Relaxed structures from a DFT study of Sn on W's site beside a vacancy of Se in free-standing monolayer 2H-WSe2

They can include metastable forms and reference structures, such as a clean host or a free molecule. Learned potentials proposed many of the starting structures, and made any amorphous part.

A slab (Se71SnW35, charge +2), relaxed in rev-vdW-DF2:
107
Lattice="19.8263 0 0 -9.9132 17.1701 0 0 0 19" pbc="T T F"
Se 3.292 1.908 7.574
Se -0.017 1.982 7.604
Se 1.667 4.867 7.579
Se -6.549 13.282 7.645
Se -4.839 16.168 7.598
Se 6.627 1.915 7.653
Se 9.929 1.917 7.714
Se -1.689 4.766 7.661
Se 4.96 4.784 7.665
Se 8.265 4.778 7.701
Se 11.565 4.772 7.73
Se 14.856 4.762 7.749
Se -3.319 7.623 7.72
Se -0.011 7.646 7.7
Se 6.612 7.642 7.705
Se 9.909 7.635 7.729
Se 13.208 7.627 7.721
Se 3.314 7.654 7.694
Se -4.951 10.469 7.717
Se -1.643 10.487 7.701
Se 1.663 10.504 7.712
Se 4.965 10.505 7.741
Se 8.254 10.502 7.739
Se 11.553 10.491 7.725
Se -3.266 13.327 7.688
Se 0.028 13.352 7.714
Se 9.87 13.39 7.75
Se -8.146 16.128 7.654
Se -1.604 16.212 7.684
Se 1.683 16.224 7.735
Se 13.225 1.913 7.754
Se 16.506 1.898 7.801
Se 3.325 13.372 7.759
Se 6.595 13.374 7.783
Se 5.002 16.237 7.812
Se 8.427 16.276 8.074
W 1.589 2.983 9.171
W -6.507 17.112 9.222
W 6.629 0.003 9.336
W 4.932 2.847 9.305
W -0.014 5.687 9.344
W -8.17 14.239 9.316
W -4.937 14.303 9.342
W 9.92 0.006 9.394
W 13.211 0.012 9.448
W 8.247 2.862 9.374
W 11.56 2.87 9.42
W -1.66 2.952 9.4
W -3.295 5.721 9.412
W 3.286 5.715 9.352
W 6.598 5.725 9.375
W 9.904 5.721 9.403
W 13.205 5.738 9.42
W -1.661 8.588 9.39
W 1.658 8.586 9.382
W 4.96 8.571 9.399
W 8.248 8.586 9.411
W 11.569 8.588 9.41
W 14.86 8.571 9.408
W -6.605 11.442 9.393
W -3.289 11.435 9.387
W 0.002 11.439 9.395
W 3.298 11.446 9.42
W 6.614 11.446 9.439
W 9.912 11.458 9.418
W -1.637 14.309 9.378
W 1.654 14.315 9.42
W 14.844 2.881 9.459
W 8.195 14.245 9.532
W 4.954 14.313 9.481
W 16.471 0.052 9.559
Sn -0.353 0.619 10.19
Se 3.155 1.886 10.878
Se 6.561 1.906 11.023
Se 1.614 4.715 11.01
Se 4.93 4.729 11.021
Se 0.003 7.603 11.043
Se -8.186 16.219 10.95
Se -4.941 16.228 11.01
Se 9.883 1.914 11.079
Se 13.187 1.923 11.133
Se -1.614 4.788 11.106
Se 8.236 4.761 11.067
Se 11.547 4.779 11.1
Se 14.858 4.806 11.112
Se -3.298 7.635 11.087
Se 3.293 7.602 11.06
Se 6.597 7.609 11.086
Se 9.906 7.627 11.087
Se 13.211 7.64 11.106
Se -4.947 10.491 11.076
Se -1.649 10.486 11.081
Se 1.641 10.475 11.086
Se 4.943 10.463 11.096
Se 8.27 10.48 11.108
Se 11.573 10.495 11.09
Se -0.012 13.35 11.081
Se 3.271 13.34 11.123
Se -6.56 13.363 11.066
Se -3.299 13.36 11.05
Se 9.973 13.377 11.09
Se -1.662 16.223 11.054
Se 1.625 16.222 11.106
Se 16.53 2.007 11.171
Se 6.544 13.287 11.187
Se 4.885 16.228 11.18
Se 8.016 16.044 11.426

A slab (Se71SnW35, charge +1, net moment 1 μB), relaxed in rev-vdW-DF2:
107
Lattice="19.8263 0 0 -9.9132 17.1701 0 0 0 19" pbc="T T F"
Se 3.28 1.898 7.635
Se -0.04 2.07 7.558
Se 1.665 4.879 7.625
Se 6.617 1.908 7.723
Se -1.702 4.802 7.691
Se 4.955 4.777 7.726
Se -0.011 7.667 7.743
Se -6.571 13.294 7.737
Se -8.185 16.128 7.744
Se -4.857 16.165 7.678
Se 9.923 1.914 7.777
Se 13.224 1.915 7.81
Se 16.505 1.903 7.83
Se 8.26 4.774 7.768
Se 11.561 4.771 7.793
Se 14.852 4.768 7.798
Se -3.323 7.638 7.774
Se 6.61 7.64 7.772
Se 9.906 7.632 7.794
Se 13.206 7.63 7.788
Se 3.315 7.66 7.75
Se -4.952 10.475 7.78
Se -1.644 10.5 7.763
Se 1.667 10.515 7.77
Se 4.968 10.508 7.8
Se 8.256 10.497 7.81
Se 11.556 10.487 7.799
Se -3.274 13.333 7.759
Se 0.027 13.36 7.775
Se 3.333 13.377 7.817
Se 6.619 13.38 7.849
Se 9.879 13.361 7.839
Se -1.612 16.213 7.754
Se 1.683 16.226 7.795
Se 5.009 16.234 7.856
Se 8.45 16.279 8.078
W 1.56 2.981 9.203
W -6.539 17.101 9.291
W 6.621 0 9.409
W 4.917 2.842 9.366
W 8.241 2.857 9.439
W -1.649 2.978 9.406
W -0.019 5.708 9.379
W 3.28 5.72 9.404
W 6.589 5.72 9.437
W -1.659 8.594 9.442
W 1.656 8.592 9.434
W -8.195 14.229 9.433
W -4.937 14.3 9.42
W -1.637 14.309 9.444
W 9.92 0.006 9.458
W 13.222 0.011 9.499
W 11.558 2.867 9.478
W 14.856 2.885 9.502
W -3.299 5.732 9.46
W 9.901 5.719 9.467
W 13.207 5.735 9.478
W 4.956 8.577 9.458
W 8.248 8.577 9.477
W 11.564 8.58 9.478
W 14.865 8.578 9.468
W -6.593 11.433 9.466
W -3.292 11.438 9.453
W 0.005 11.448 9.454
W 6.607 11.444 9.502
W 9.913 11.435 9.498
W 3.305 11.45 9.477
W 1.657 14.317 9.477
W 4.966 14.32 9.533
W 16.488 0.054 9.587
W 8.23 14.25 9.597
Sn -0.318 0.602 10.094
Se 3.122 1.89 10.927
Se 1.597 4.715 11.044
Se -8.214 16.203 11.032
Se 6.548 1.906 11.088
Se 9.883 1.913 11.14
Se 4.914 4.726 11.079
Se -1.61 4.791 11.136
Se 8.23 4.757 11.129
Se -3.293 7.637 11.141
Se 0.003 7.608 11.092
Se 3.287 7.603 11.113
Se 6.589 7.605 11.145
Se -4.938 10.486 11.146
Se -1.644 10.489 11.136
Se 1.645 10.48 11.139
Se -6.554 13.344 11.146
Se -3.295 13.359 11.12
Se -0.006 13.353 11.142
Se -4.957 16.23 11.079
Se -1.662 16.223 11.119
Se 13.202 1.925 11.179
Se 16.564 2.009 11.191
Se 11.549 4.775 11.157
Se 14.866 4.803 11.161
Se 9.903 7.62 11.155
Se 13.216 7.635 11.162
Se 4.941 10.466 11.159
Se 8.259 10.47 11.176
Se 11.582 10.481 11.163
Se 3.283 13.349 11.175
Se 6.559 13.298 11.239
Se 9.963 13.336 11.184
Se 1.636 16.225 11.161
Se 4.911 16.237 11.223
Se 8.065 16.079 11.442

A slab (Se71SnW35, net moment 2 μB), relaxed in rev-vdW-DF2:
107
Lattice="19.8263 0 0 -9.9132 17.1701 0 0 0 19" pbc="T T F"
Se 0 2.159 7.582
Se 3.302 1.904 7.946
Se 16.525 1.904 7.945
Se -1.686 4.842 7.865
Se 1.686 4.842 7.865
Se 0 7.684 7.945
Se 6.605 1.912 8.003
Se 9.914 1.915 8.015
Se 13.222 1.912 8.002
Se 4.966 4.772 7.985
Se 8.263 4.769 8.018
Se 11.564 4.769 8.018
Se 14.861 4.772 7.985
Se -3.317 7.65 7.982
Se 3.318 7.649 7.982
Se 6.615 7.633 8.013
Se 9.914 7.629 8.028
Se 13.212 7.633 8.013
Se -4.956 10.49 8.016
Se -1.656 10.516 7.992
Se 1.656 10.516 7.992
Se 4.957 10.49 8.016
Se 8.264 10.49 8.036
Se 11.563 10.49 8.036
Se -6.586 13.33 8.015
Se 6.587 13.33 8.015
Se -3.302 13.36 8.018
Se 0 13.367 8.004
Se 3.302 13.36 8.018
Se -4.94 16.203 7.993
Se -1.65 16.224 8.011
Se 1.65 16.224 8.011
Se 4.941 16.203 7.993
Se 9.914 13.36 8.072
Se -8.269 16.181 8.077
Se 8.269 16.181 8.077
W -1.561 2.958 9.48
W 1.562 2.958 9.481
W -3.286 5.725 9.646
W 0 5.729 9.573
W 3.287 5.725 9.646
W 3.352 0.015 9.662
W 6.602 0.002 9.686
W 9.914 0.008 9.694
W 13.225 0.002 9.686
W 16.475 0.014 9.662
W 4.93 2.87 9.659
W 8.252 2.859 9.695
W 11.575 2.859 9.695
W 14.897 2.87 9.659
W 6.599 5.724 9.689
W 9.914 5.719 9.703
W 13.228 5.724 9.688
W -4.951 8.577 9.689
W -1.652 8.594 9.654
W 1.652 8.594 9.654
W 4.952 8.577 9.689
W 8.256 8.578 9.709
W 11.571 8.578 9.709
W -6.592 11.435 9.711
W -3.299 11.446 9.691
W 3.299 11.446 9.691
W 6.593 11.435 9.711
W 9.914 11.435 9.726
W 0 11.454 9.679
W -8.198 14.242 9.736
W 8.199 14.242 9.735
W -4.954 14.309 9.704
W -1.646 14.315 9.692
W 1.647 14.315 9.692
W 4.955 14.309 9.703
Sn 0.001 0.466 9.859
Se 3.146 1.959 11.269
Se 16.681 1.959 11.268
Se -1.583 4.732 11.275
Se 1.584 4.732 11.275
Se 4.922 4.764 11.347
Se 14.905 4.764 11.347
Se -3.278 7.612 11.345
Se 0 7.605 11.306
Se 3.279 7.612 11.345
Se 6.568 1.916 11.362
Se 9.914 1.913 11.377
Se 13.259 1.916 11.362
Se 8.248 4.766 11.376
Se 11.579 4.766 11.376
Se 6.594 7.62 11.38
Se 9.914 7.621 11.388
Se 13.233 7.62 11.38
Se -4.935 10.473 11.38
Se -1.643 10.482 11.358
Se 1.643 10.482 11.358
Se 4.935 10.473 11.38
Se 8.25 10.479 11.396
Se 11.577 10.479 11.396
Se -6.557 13.317 11.418
Se 6.558 13.317 11.418
Se 9.914 13.349 11.399
Se -3.291 13.356 11.374
Se 0 13.354 11.372
Se 3.292 13.356 11.374
Se -8.179 16.16 11.414
Se -4.954 16.237 11.378
Se -1.655 16.226 11.371
Se 1.656 16.226 11.371
Se 4.955 16.237 11.378
Se 8.18 16.16 11.413

A slab (Se71SnW35, charge -1, net moment 1 μB), relaxed in rev-vdW-DF2:
107
Lattice="19.8263 0 0 -9.9132 17.1701 0 0 0 19" pbc="T T F"
Se 0 2.151 7.57
Se 3.31 1.914 7.946
Se 16.517 1.914 7.945
Se -1.684 4.826 7.883
Se 1.684 4.824 7.884
Se 6.605 1.912 8.014
Se 9.913 1.915 8.029
Se 13.221 1.913 8.013
Se 4.967 4.775 7.996
Se 8.262 4.771 8.03
Se 11.563 4.771 8.03
Se 14.859 4.776 7.996
Se -3.313 7.644 7.991
Se 3.313 7.644 7.992
Se 6.614 7.635 8.025
Se 9.913 7.633 8.042
Se 13.212 7.635 8.025
Se 0 7.676 7.955
Se -4.95 10.483 8.026
Se -1.653 10.51 8.001
Se 1.654 10.51 8.001
Se 4.95 10.483 8.026
Se 8.264 10.496 8.043
Se 11.563 10.496 8.043
Se -6.561 13.313 8.003
Se 6.562 13.314 8.002
Se -3.293 13.357 8.023
Se 0 13.364 8.014
Se 3.294 13.357 8.023
Se -8.239 16.147 8.048
Se 8.239 16.149 8.047
Se -4.95 16.205 8.006
Se -1.651 16.223 8.019
Se 1.65 16.224 8.019
Se 4.948 16.205 8.005
Se 9.914 13.388 8.092
W -1.564 2.93 9.494
W 1.564 2.928 9.495
W 0 5.727 9.583
W 3.339 0.043 9.662
W 6.602 -0.001 9.694
W 9.913 0.005 9.703
W 13.223 -0.001 9.693
W 16.486 0.043 9.66
W 4.929 2.873 9.668
W 8.251 2.861 9.706
W 11.575 2.861 9.706
W 14.897 2.873 9.668
W -3.286 5.725 9.656
W 3.286 5.724 9.656
W 6.6 5.726 9.7
W 9.913 5.72 9.715
W 13.226 5.726 9.7
W -4.946 8.573 9.699
W -1.649 8.589 9.664
W 1.65 8.589 9.665
W 4.946 8.573 9.699
W 8.254 8.584 9.718
W 11.572 8.584 9.718
W -6.587 11.435 9.717
W -3.293 11.444 9.699
W 0.001 11.45 9.688
W 3.294 11.444 9.699
W 6.588 11.436 9.717
W 9.914 11.443 9.729
W -8.14 14.248 9.726
W 8.141 14.247 9.726
W -4.949 14.295 9.706
W -1.645 14.315 9.7
W 1.645 14.315 9.7
W 4.95 14.296 9.706
Sn 0 0.465 9.765
Se 3.154 1.959 11.288
Se 16.672 1.959 11.286
Se -1.584 4.718 11.279
Se 1.584 4.717 11.28
Se 0 7.599 11.317
Se 6.566 1.914 11.369
Se 9.913 1.911 11.384
Se 13.26 1.914 11.369
Se 4.922 4.766 11.357
Se 8.248 4.766 11.387
Se 11.579 4.766 11.387
Se 14.905 4.765 11.356
Se -3.275 7.608 11.357
Se 3.275 7.608 11.357
Se 6.594 7.624 11.389
Se 9.913 7.627 11.395
Se 13.233 7.624 11.389
Se -4.931 10.471 11.386
Se -1.641 10.479 11.367
Se 1.642 10.479 11.367
Se 4.932 10.471 11.385
Se 8.253 10.491 11.402
Se 11.574 10.49 11.402
Se -6.543 13.311 11.43
Se 6.543 13.312 11.43
Se -3.286 13.355 11.382
Se 0 13.353 11.379
Se 3.287 13.355 11.381
Se 9.914 13.39 11.368
Se -8.19 16.155 11.391
Se -4.971 16.238 11.371
Se -1.659 16.225 11.38
Se 1.658 16.225 11.38
Se 4.97 16.238 11.37
Se 8.191 16.157 11.39

A slab (Se71SnW35, charge -2), relaxed in rev-vdW-DF2:
107
Lattice="19.8263 0 0 -9.9132 17.1701 0 0 0 19" pbc="T T F"
Se 0 2.159 7.567
Se -1.682 4.832 7.884
Se 1.682 4.832 7.884
Se 3.303 1.913 7.956
Se 6.601 1.91 8.023
Se 9.913 1.913 8.037
Se 13.226 1.91 8.023
Se 16.523 1.913 7.956
Se 4.964 4.777 8.002
Se 8.262 4.769 8.039
Se 11.565 4.769 8.039
Se 14.862 4.777 8.002
Se -3.311 7.648 7.996
Se 3.311 7.648 7.996
Se 6.612 7.635 8.033
Se 9.913 7.632 8.048
Se 13.215 7.635 8.033
Se 0 7.682 7.959
Se -4.947 10.485 8.029
Se -1.652 10.514 8.007
Se 1.652 10.514 8.006
Se 4.947 10.485 8.029
Se -6.566 13.318 8.009
Se 6.567 13.318 8.009
Se -3.296 13.357 8.032
Se 0 13.366 8.02
Se 3.296 13.357 8.032
Se -4.954 16.201 8.005
Se -1.652 16.223 8.027
Se 1.653 16.223 8.027
Se 4.954 16.201 8.005
Se 8.259 10.494 8.053
Se 11.568 10.494 8.053
Se 9.913 13.366 8.087
Se -8.26 16.153 8.066
Se 8.262 16.154 8.068
W -1.559 2.943 9.499
W 1.559 2.943 9.499
W 0 5.735 9.586
W 3.346 0.036 9.665
W 9.913 0.003 9.71
W 16.481 0.037 9.666
W 4.922 2.875 9.673
W 8.251 2.858 9.713
W 11.576 2.858 9.713
W 14.904 2.875 9.673
W -3.284 5.731 9.66
W 3.284 5.731 9.66
W 6.597 5.724 9.706
W 9.913 5.72 9.722
W 13.229 5.724 9.706
W -4.942 8.576 9.704
W -1.648 8.594 9.669
W 1.649 8.594 9.669
W 4.942 8.576 9.704
W 8.255 8.58 9.724
W 11.572 8.58 9.724
W -6.574 11.438 9.722
W -3.293 11.442 9.705
W 3.293 11.442 9.705
W 6.574 11.438 9.722
W 9.913 11.444 9.734
W 0 11.453 9.694
W -8.163 14.231 9.728
W 8.164 14.232 9.729
W -4.953 14.298 9.711
W -1.644 14.313 9.707
W 1.645 14.313 9.707
W 4.953 14.298 9.711
W -3.317 17.163 9.7
W 3.317 17.163 9.7
Sn 0 0.48 9.77
Se 3.148 1.957 11.287
Se 16.679 1.957 11.288
Se -1.582 4.726 11.286
Se 1.582 4.726 11.286
Se 0 7.604 11.322
Se 6.561 1.912 11.372
Se 9.913 1.91 11.391
Se 13.266 1.912 11.372
Se 4.917 4.767 11.361
Se 8.246 4.765 11.391
Se 11.58 4.765 11.391
Se 14.909 4.767 11.361
Se -3.273 7.612 11.362
Se 3.273 7.611 11.362
Se 6.591 7.624 11.392
Se 9.913 7.627 11.401
Se 13.236 7.624 11.392
Se -4.928 10.473 11.393
Se -1.64 10.481 11.373
Se 1.64 10.481 11.373
Se 4.929 10.473 11.393
Se 8.248 10.49 11.402
Se 11.579 10.49 11.402
Se -6.55 13.317 11.433
Se 6.55 13.317 11.433
Se -3.291 13.355 11.385
Se 0 13.354 11.386
Se 3.291 13.355 11.385
Se 9.913 13.37 11.379
Se -8.214 16.16 11.381
Se -4.977 16.234 11.381
Se -1.661 16.224 11.385
Se 1.662 16.224 11.385
Se 4.977 16.234 11.382
Se 8.214 16.16 11.382
